Relaxed structures from a DFT study of Cr on W's site at the top of the slip by 1/2[11-1] on (112) in W (Im-3m)

They can include metastable forms and reference structures, such as a clean host or a free molecule. Learned potentials proposed many of the starting structures, and made any amorphous part.

A guest at one site (CrW101), relaxed in r2SCAN with the slip held:
102
Lattice="0 -8.9631 0 8.2331 4.4815 0 0.6495 -2.2408 22.1807" pbc="T T T"
W 0.915 -6.722 0.552
W 3.659 -6.722 0.552
W 0.915 -2.241 0.551
W 3.659 -2.241 0.552
W 6.403 -2.24 0.552
W 6.404 2.24 0.551
W 1.83 -4.481 1.848
W 4.574 -4.481 1.847
W 7.318 -4.482 1.847
W 1.83 0 1.846
W 4.574 0 1.848
W 7.319 0 1.848
W 2.745 -6.722 3.144
W 2.744 -2.241 3.143
W 5.489 -2.24 3.144
W 8.233 -2.239 3.143
W 5.489 2.24 3.144
W 8.233 2.239 3.143
W 0.914 -8.963 4.436
W 0.917 -4.481 4.442
W 3.662 -4.481 4.441
W 6.402 -4.481 4.437
W 3.657 0 4.439
W 6.404 0 4.442
W 1.83 -6.72 5.735
W 4.573 -6.725 5.735
W 1.83 -2.243 5.735
W 4.573 -2.238 5.735
W 7.319 -2.235 5.736
W 7.318 2.235 5.736
W 2.751 -4.482 7.027
W 5.505 -4.481 7.02
W 8.237 -4.482 7
W 2.729 0 7.026
W 5.474 0 7.023
W 8.237 0 7.028
W 0.924 -6.737 8.312
W 3.65 -6.723 8.32
W 0.924 -2.226 8.313
W 3.65 -2.24 8.32
W 6.403 -2.233 8.316
W 6.405 2.233 8.317
Cr 1.784 -8.96 9.504
W 1.866 -4.483 9.619
W 4.636 -4.482 9.607
W 7.448 -4.48 9.598
W 4.45 -0.001 9.601
W 7.26 -0.002 9.596
W 1.561 -6.826 11.038
W 1.565 -2.136 11.036
W 4.313 -6.706 11.102
W 4.321 -2.257 11.103
W 7.049 -2.267 11.095
W 7.042 2.266 11.093
W 2.488 -8.964 12.343
W 2.464 -4.481 12.362
W 5.217 -4.481 12.402
W 7.952 -4.482 12.404
W 5.227 0 12.37
W 7.992 0 12.352
W 0.653 -6.727 13.664
W 3.388 -6.727 13.672
W 6.14 -6.728 13.683
W 0.654 -2.237 13.662
W 3.388 -2.236 13.671
W 6.14 -2.235 13.684
W 1.566 -4.481 14.948
W 1.564 -8.963 14.957
W 4.306 -4.482 14.958
W 7.054 -4.482 14.966
W 4.305 0 14.954
W 7.058 0 14.951
W 2.478 -2.242 16.25
W 2.478 -6.721 16.25
W 5.223 -6.723 16.253
W 5.223 -2.24 16.253
W 7.969 -2.239 16.253
W 7.969 2.239 16.253
W 0.651 -8.963 17.548
W 3.394 -8.963 17.548
W 0.65 -4.482 17.546
W 3.393 -4.482 17.548
W 6.139 0 17.547
W 6.137 -4.482 17.551
W 1.564 -6.723 18.844
W 4.308 -6.723 18.844
W 7.054 -6.722 18.844
W 1.564 -2.241 18.844
W 4.308 -2.24 18.844
W 7.053 -2.241 18.844
W 2.479 -8.963 20.14
W 2.479 -4.482 20.14
W 5.223 -4.482 20.141
W 7.968 -4.482 20.141
W 5.224 0 20.14
W 7.968 0 20.139
W 0.649 -6.722 21.436
W 3.394 -6.723 21.436
W 6.139 -6.722 21.436
W 0.649 -2.241 21.436
W 3.394 -2.241 21.436
W 6.138 -2.241 21.437

A guest at one site (CrW101, net moment 0.5 μB), relaxed in r2SCAN with the slip held:
102
Lattice="0 -8.9631 0 8.2331 4.4815 0 0.6495 -2.2408 22.1807" pbc="T T T"
W 0.915 -6.722 0.552
W 3.659 -6.722 0.553
W 0.915 -2.241 0.552
W 3.659 -2.241 0.552
W 6.404 -2.241 0.552
W 6.404 2.241 0.552
W 1.829 -4.481 1.847
W 4.574 -4.482 1.847
W 7.319 -4.482 1.847
W 1.829 0 1.847
W 4.574 0.001 1.847
W 7.318 0 1.847
W 2.743 -6.722 3.145
W 2.745 -2.241 3.142
W 5.49 -2.241 3.143
W 8.233 -2.241 3.143
W 5.489 2.241 3.143
W 8.233 2.241 3.144
W 0.914 -8.962 4.439
W 0.914 -4.483 4.439
W 3.659 -4.481 4.436
W 6.404 -4.482 4.438
W 3.659 0 4.436
W 6.405 0.001 4.439
W 1.824 -6.722 5.743
W 4.572 -6.722 5.732
W 1.827 -2.241 5.734
W 4.575 -2.241 5.732
W 7.328 -2.241 5.736
W 7.318 2.241 5.735
W 2.738 -4.488 7.006
W 5.49 -4.48 7.011
W 8.239 -4.464 7.02
W 2.737 0.006 7.006
W 5.489 -0.002 7.011
W 8.239 -0.018 7.021
Cr 0.94 -6.723 8.254
W 3.624 -6.722 8.303
W 0.909 -2.241 8.31
W 3.659 -2.241 8.312
W 6.428 -2.24 8.306
W 6.396 2.241 8.31
W 1.828 -8.935 9.569
W 1.829 -4.509 9.569
W 4.564 -4.479 9.589
W 7.331 -4.451 9.581
W 4.562 -0.002 9.589
W 7.329 -0.031 9.582
W 1.548 -6.723 11.049
W 4.301 -6.722 11.088
W 1.576 -2.24 11.085
W 4.323 -2.24 11.102
W 7.04 -2.241 11.112
W 7.064 2.24 11.079
W 2.477 -8.961 12.368
W 2.478 -4.484 12.367
W 5.223 -4.485 12.385
W 7.97 -4.483 12.38
W 5.223 0.004 12.385
W 7.97 0.001 12.38
W 0.651 -6.722 13.676
W 3.388 -6.722 13.673
W 6.139 -6.722 13.675
W 0.652 -2.241 13.675
W 3.394 -2.241 13.681
W 6.139 -2.241 13.689
W 1.564 -8.963 14.958
W 1.564 -4.482 14.958
W 4.308 -4.483 14.959
W 7.055 -4.483 14.961
W 4.308 0.001 14.959
W 7.054 0.001 14.961
W 2.479 -6.722 16.254
W 5.223 -6.722 16.254
W 2.479 -2.241 16.255
W 5.224 -2.241 16.258
W 7.969 -2.241 16.257
W 7.968 2.241 16.255
W 0.65 -8.963 17.55
W 3.394 -8.963 17.551
W 0.65 -4.482 17.55
W 3.393 -4.482 17.551
W 6.138 -4.482 17.551
W 6.138 0 17.551
W 1.564 -6.722 18.847
W 4.308 -6.722 18.847
W 7.053 -6.722 18.846
W 1.564 -2.241 18.846
W 4.309 -2.241 18.847
W 7.053 -2.241 18.847
W 2.479 -8.963 20.142
W 2.479 -4.482 20.142
W 5.224 -4.482 20.142
W 7.968 -4.482 20.142
W 5.224 0 20.142
W 7.968 0 20.142
W 0.649 -6.722 21.437
W 3.394 -6.722 21.437
W 6.138 -6.722 21.437
W 0.65 -2.241 21.437
W 3.394 -2.241 21.437
W 6.138 -2.241 21.438

A guest at one site (CrW101), relaxed in r2SCAN with the slip held:
102
Lattice="0 -8.9631 0 8.2331 4.4815 0 0.6495 -2.2408 22.1807" pbc="T T T"
W 0.915 -6.722 0.553
W 3.659 -6.722 0.554
W 0.915 -2.241 0.553
W 3.659 -2.241 0.554
W 6.404 -2.24 0.554
W 6.404 2.24 0.554
W 1.829 -4.482 1.849
W 4.574 -4.482 1.848
W 7.319 -4.481 1.849
W 1.83 0 1.85
W 7.318 0 1.848
W 4.573 0 1.851
W 2.744 -6.725 3.146
W 2.744 -2.238 3.146
W 5.487 -2.239 3.142
W 8.235 -2.241 3.144
W 5.487 2.239 3.142
W 8.234 2.24 3.144
W 0.923 -8.963 4.443
W 0.917 -4.481 4.438
W 3.658 -4.482 4.437
W 6.404 -4.482 4.439
W 6.402 0 4.438
W 3.651 0 4.459
W 1.837 -6.742 5.74
W 4.566 -6.731 5.73
W 1.837 -2.221 5.74
W 4.566 -2.232 5.73
W 7.319 -2.242 5.729
W 7.319 2.242 5.729
W 2.745 -4.482 7.003
W 5.488 -4.482 7.007
W 8.26 -4.482 7.005
Cr 2.742 0 6.988
W 5.463 0 7.002
W 8.233 0 7.005
W 0.926 -6.731 8.291
W 3.651 -6.748 8.286
W 0.926 -2.232 8.292
W 3.651 -2.215 8.286
W 6.401 -2.24 8.3
W 6.401 2.24 8.299
W 1.85 -8.963 9.549
W 1.835 -4.481 9.584
W 4.568 -4.482 9.582
W 7.325 -4.482 9.586
W 4.553 0 9.572
W 7.312 0 9.581
W 1.56 -6.734 11.084
W 4.312 -6.72 11.087
W 1.56 -2.229 11.084
W 4.313 -2.243 11.087
W 7.053 -2.243 11.094
W 7.053 2.243 11.094
W 2.479 -8.963 12.37
W 2.48 -4.482 12.376
W 5.224 -4.481 12.382
W 7.967 -4.482 12.386
W 5.222 0 12.378
W 7.969 0 12.378
W 0.651 -6.723 13.68
W 3.393 -6.723 13.678
W 6.138 -6.723 13.682
W 0.651 -2.24 13.68
W 3.393 -2.241 13.677
W 6.138 -2.24 13.682
W 1.565 -8.963 14.961
W 1.564 -4.482 14.96
W 4.308 -4.482 14.961
W 7.054 -4.482 14.963
W 4.307 0 14.96
W 7.053 0 14.96
W 2.479 -6.722 16.257
W 5.223 -6.722 16.257
W 2.479 -2.241 16.257
W 5.223 -2.24 16.257
W 7.968 -2.241 16.258
W 7.968 2.241 16.258
W 0.65 -8.963 17.552
W 3.394 -8.963 17.553
W 0.65 -4.482 17.552
W 3.394 -4.481 17.552
W 6.138 -4.482 17.553
W 6.138 0 17.552
W 1.564 -6.722 18.848
W 4.308 -6.722 18.849
W 7.053 -6.722 18.848
W 1.564 -2.241 18.848
W 4.308 -2.241 18.849
W 7.053 -2.241 18.848
W 2.479 -8.963 20.144
W 2.479 -4.482 20.144
W 5.224 -4.482 20.144
W 7.968 -4.481 20.144
W 5.224 0 20.144
W 7.968 0 20.144
W 0.65 -6.722 21.439
W 3.394 -6.722 21.439
W 6.138 -6.722 21.439
W 0.65 -2.241 21.439
W 3.394 -2.241 21.439
W 6.137 -2.241 21.44

A guest at one site (CrW101), relaxed in r2SCAN with the slip held:
102
Lattice="0 -8.9631 0 8.2331 4.4815 0 0.6495 -2.2408 22.1807" pbc="T T T"
Cr 0.915 -6.722 0.547
W 3.632 -6.722 0.547
W 0.915 -2.241 0.548
W 3.66 -2.241 0.548
W 6.43 -2.241 0.548
W 6.402 2.241 0.547
W 1.822 -4.503 1.825
W 4.572 -4.483 1.836
W 7.327 -4.473 1.833
W 1.822 0.021 1.825
W 4.572 0.002 1.836
W 7.327 -0.008 1.832
W 2.736 -6.722 3.119
W 2.741 -2.241 3.125
W 5.492 -2.241 3.125
W 8.241 -2.241 3.104
W 5.488 2.241 3.126
W 8.234 2.241 3.127
W 0.915 -8.96 4.416
W 0.915 -4.485 4.416
W 3.657 -4.482 4.419
W 6.405 -4.48 4.42
W 3.657 0 4.419
W 6.405 -0.002 4.42
W 1.829 -6.722 5.713
W 4.573 -6.722 5.714
W 1.829 -2.241 5.715
W 4.574 -2.241 5.715
W 7.32 -2.241 5.712
W 7.318 2.241 5.716
W 2.744 -4.481 6.996
W 5.489 -4.481 6.996
W 8.234 -4.481 6.995
W 2.744 0 6.996
W 5.489 -0.001 6.996
W 8.234 0 6.995
W 0.915 -6.723 8.296
W 3.659 -6.722 8.296
W 0.915 -2.241 8.297
W 3.659 -2.241 8.296
W 6.404 -2.241 8.295
W 6.404 2.241 8.297
W 1.829 -8.963 9.587
W 1.83 -4.481 9.586
W 4.574 -4.481 9.586
W 7.318 -4.482 9.587
W 4.574 -0.001 9.586
W 7.318 0 9.586
W 1.564 -6.722 11.098
W 4.309 -6.722 11.097
W 1.564 -2.241 11.098
W 4.308 -2.241 11.098
W 7.053 -2.241 11.097
W 7.054 2.241 11.098
W 2.479 -8.963 12.389
W 2.479 -4.482 12.388
W 5.224 -4.482 12.388
W 7.968 -4.481 12.388
W 5.223 0 12.388
W 7.968 0 12.388
W 0.649 -6.722 13.689
W 3.394 -6.722 13.689
W 6.138 -6.723 13.689
W 0.65 -2.241 13.689
W 3.394 -2.241 13.689
W 6.138 -2.241 13.689
W 1.564 -8.963 14.971
W 1.564 -4.482 14.97
W 4.308 -4.482 14.97
W 7.053 -4.482 14.971
W 4.308 0 14.971
W 7.053 0 14.97
W 2.479 -6.723 16.267
W 5.224 -6.723 16.266
W 2.479 -2.24 16.267
W 5.224 -2.24 16.266
W 7.968 -2.241 16.266
W 7.968 2.241 16.266
W 0.65 -8.963 17.563
W 3.392 -8.963 17.564
W 0.65 -4.482 17.562
W 3.394 -4.482 17.561
W 6.14 -4.482 17.562
W 6.138 0 17.561
W 1.564 -6.725 18.859
W 4.307 -6.724 18.856
W 7.055 -6.722 18.857
W 1.564 -2.238 18.859
W 4.307 -2.239 18.856
W 7.055 -2.241 18.857
W 2.478 -4.482 20.149
W 2.471 -8.963 20.172
W 5.224 -4.482 20.15
W 7.976 -4.481 20.157
W 5.22 0 20.15
W 7.971 0 20.15
W 3.385 -6.731 21.443
W 6.14 -6.721 21.44
W 3.385 -2.232 21.443
W 6.14 -2.242 21.44
W 0.657 -6.743 21.451
W 0.657 -2.22 21.451

A guest at one site (CrW101), relaxed in r2SCAN with the slip held:
102
Lattice="0 -8.9631 0 8.2331 4.4815 0 0.6495 -2.2408 22.1807" pbc="T T T"
W 0.908 -6.702 0.531
W 3.657 -6.721 0.542
W 0.907 -2.261 0.532
W 3.657 -2.242 0.542
W 6.413 -2.232 0.539
W 6.413 2.232 0.539
W 1.821 -4.482 1.825
W 4.574 -4.482 1.832
W 7.319 -4.481 1.833
W 1.826 0 1.832
W 4.577 0 1.831
W 7.326 0 1.81
W 2.743 -6.722 3.126
W 2.743 -2.241 3.126
W 5.49 -2.239 3.127
W 8.233 -2.238 3.123
W 5.49 2.239 3.126
W 8.233 2.238 3.123
W 0.915 -8.963 4.42
W 0.914 -4.482 4.419
W 3.658 -4.481 4.42
W 6.404 -4.482 4.421
W 3.659 0 4.42
W 6.405 0 4.417
W 1.829 -6.722 5.716
W 4.574 -6.723 5.716
W 1.829 -2.241 5.716
W 4.574 -2.24 5.716
W 7.319 -2.241 5.716
W 7.319 2.24 5.716
W 2.744 -4.482 6.997
W 5.489 -4.482 6.998
W 8.233 -4.481 6.997
W 2.744 0 6.997
W 5.489 0 6.996
W 8.233 0 6.997
W 0.915 -6.722 8.299
W 3.659 -6.723 8.298
W 0.915 -2.241 8.298
W 3.659 -2.241 8.298
W 6.404 -2.241 8.298
W 6.403 2.241 8.298
W 1.83 -8.963 9.589
W 1.83 -4.482 9.589
W 4.573 -4.481 9.589
W 7.318 -4.481 9.589
W 4.574 0 9.588
W 7.318 0 9.588
W 1.564 -6.722 11.101
W 4.309 -6.722 11.1
W 1.564 -2.241 11.1
W 4.309 -2.241 11.1
W 7.053 -2.241 11.1
W 7.053 2.241 11.1
W 2.479 -8.963 12.39
W 2.479 -4.481 12.39
W 5.224 -4.482 12.39
W 7.968 -4.482 12.39
W 5.223 0 12.39
W 7.968 0 12.39
W 0.65 -6.722 13.691
W 3.393 -6.722 13.692
W 6.139 -6.722 13.691
W 0.65 -2.241 13.691
W 3.394 -2.241 13.691
W 6.138 -2.241 13.691
W 1.564 -8.963 14.972
W 1.564 -4.482 14.972
W 4.309 -4.482 14.972
W 7.053 -4.482 14.972
W 4.309 0.001 14.972
W 7.053 0 14.972
W 2.477 -6.722 16.271
W 5.223 -6.722 16.268
W 2.479 -2.241 16.267
W 5.225 -2.241 16.269
W 7.969 -2.241 16.27
W 7.968 2.241 16.268
W 0.649 -8.96 17.565
W 3.393 -8.962 17.562
W 0.649 -4.485 17.565
W 3.393 -4.483 17.562
W 6.14 -4.481 17.563
W 6.14 0 17.563
W 1.556 -6.722 18.879
W 4.305 -6.722 18.857
W 7.056 -6.722 18.857
W 1.563 -2.241 18.856
W 4.309 -2.241 18.856
W 7.061 -2.241 18.863
W 2.47 -8.954 20.149
W 2.47 -4.49 20.149
W 5.225 -4.48 20.146
W 5.225 -0.001 20.146
W 7.975 -4.461 20.157
W 7.975 -0.021 20.157
Cr 0.649 -6.722 21.434
W 3.367 -6.722 21.434
W 6.137 -6.722 21.434
W 0.649 -2.241 21.434
W 3.395 -2.241 21.435
W 6.165 -2.241 21.435
